Relaxed structures: P-4m2 AlInP2(001) [zincblende (100)] on Fm-3m NaCl(100)

2 cells of AlInP2(001) on 2 of NaCl(100), with [110] along [001]; the film is strained by −1.8% and −1.8% in the plane and +2.0% along its normal. The learned potential PET-MAD placed the film on the substrate, for up to three pairs of terminations. DFT then relaxed up to 6 Å on each side of the interface, with the rest of the substrate held and the rest of the film rigid, and the same atoms of each slab alone.

The interface (8 Al, 14 Cl, 8 In, 14 Na and 16 P atoms), relaxed in r2SCAN+rVV10:
60
Lattice="3.9255 3.9255 0 -3.9255 3.9255 0 0 0 53.76" pbc="T T F"
Cl -1.96 1.96 6.8
Cl -1.96 5.886 6.8
Na -3.922 3.925 6.906
Na 0.003 3.925 6.906
Na -1.952 1.968 9.613
Cl -3.923 3.925 9.645
Cl 0.002 3.925 9.645
Na -1.952 5.893 9.613
Na 0 0 12.412
Cl -1.963 1.963 12.412
Cl 1.963 1.963 12.412
Na 0 3.926 12.412
Cl 0 0 15.187
Na -1.963 1.963 15.187
Na 1.963 1.963 15.187
Cl 0 3.926 15.187
Na 0 0 17.963
Cl -1.963 1.963 17.963
Cl 1.963 1.963 17.963
Na 0 3.926 17.963
Na -1.911 1.965 20.732
Na 1.9 1.965 20.733
Cl -0.006 3.98 20.743
Cl -0.006 7.801 20.744
Cl -1.798 1.966 23.519
Cl 1.775 1.966 23.519
Na -0.011 4.152 23.504
Na -0.011 7.63 23.504
In -0.018 1.967 25.926
P -0.018 4.293 26.478
P -0.018 7.492 26.479
Al -1.981 3.93 27.844
Al 1.944 3.93 27.844
P -1.96 1.967 29.18
P 1.923 1.967 29.181
In -0.019 5.892 30.74
In -0.019 1.967 30.767
P -0.018 3.93 32.333
P 3.908 3.93 32.333
Al -1.981 3.93 33.656
Al 1.945 3.929 33.656
P 1.941 1.966 34.98
P 1.941 5.892 34.98
In -0.022 1.968 36.557
In -0.022 5.894 36.557
P -0.018 3.93 38.135
P 3.908 3.93 38.135
Al -1.981 3.93 39.458
Al 1.945 3.929 39.458
P 1.941 1.966 40.781
P 1.941 5.892 40.781
In -0.022 1.968 42.359
In -0.022 5.894 42.359
P -0.015 3.95 43.931
P 3.911 3.911 43.931
Al -1.979 3.936 45.279
Al 1.949 3.935 45.277
P -1.597 1.971 46.664
P 1.565 1.974 46.657
In -0.016 5.882 47.002

The strained slab of P-4m2 AlInP2(001) [zincblende (100)] alone (8 Al, 8 In and 16 P atoms), relaxed in r2SCAN+rVV10:
32
Lattice="3.9255 3.9255 0 -3.9255 3.9255 0 0 0 34.56" pbc="T T F"
In -0.022 1.968 6.788
P -0.023 4.306 7.173
P -0.023 7.48 7.173
Al -1.985 3.93 8.563
Al 1.94 3.93 8.563
P 1.922 1.967 9.903
P 1.958 5.892 9.902
In -0.023 1.967 11.49
In -0.023 5.893 11.467
P -0.023 3.93 13.056
P 3.903 3.93 13.056
Al -1.986 3.93 14.38
Al 1.94 3.93 14.38
P 1.937 1.966 15.703
P 1.937 5.891 15.703
In -0.027 1.968 17.281
In -0.027 5.894 17.281
P -0.023 3.93 18.858
P 3.903 3.93 18.858
Al -1.986 3.93 20.182
Al 1.94 3.93 20.182
P 1.937 1.966 21.505
P 1.937 5.891 21.505
In -0.027 1.968 23.083
In -0.027 5.894 23.083
P -0.02 3.95 24.654
P 3.906 3.911 24.654
Al -1.984 3.936 26.002
Al 1.944 3.935 26.001
P -1.601 1.971 27.388
P 1.56 1.974 27.38
In -0.021 5.882 27.726
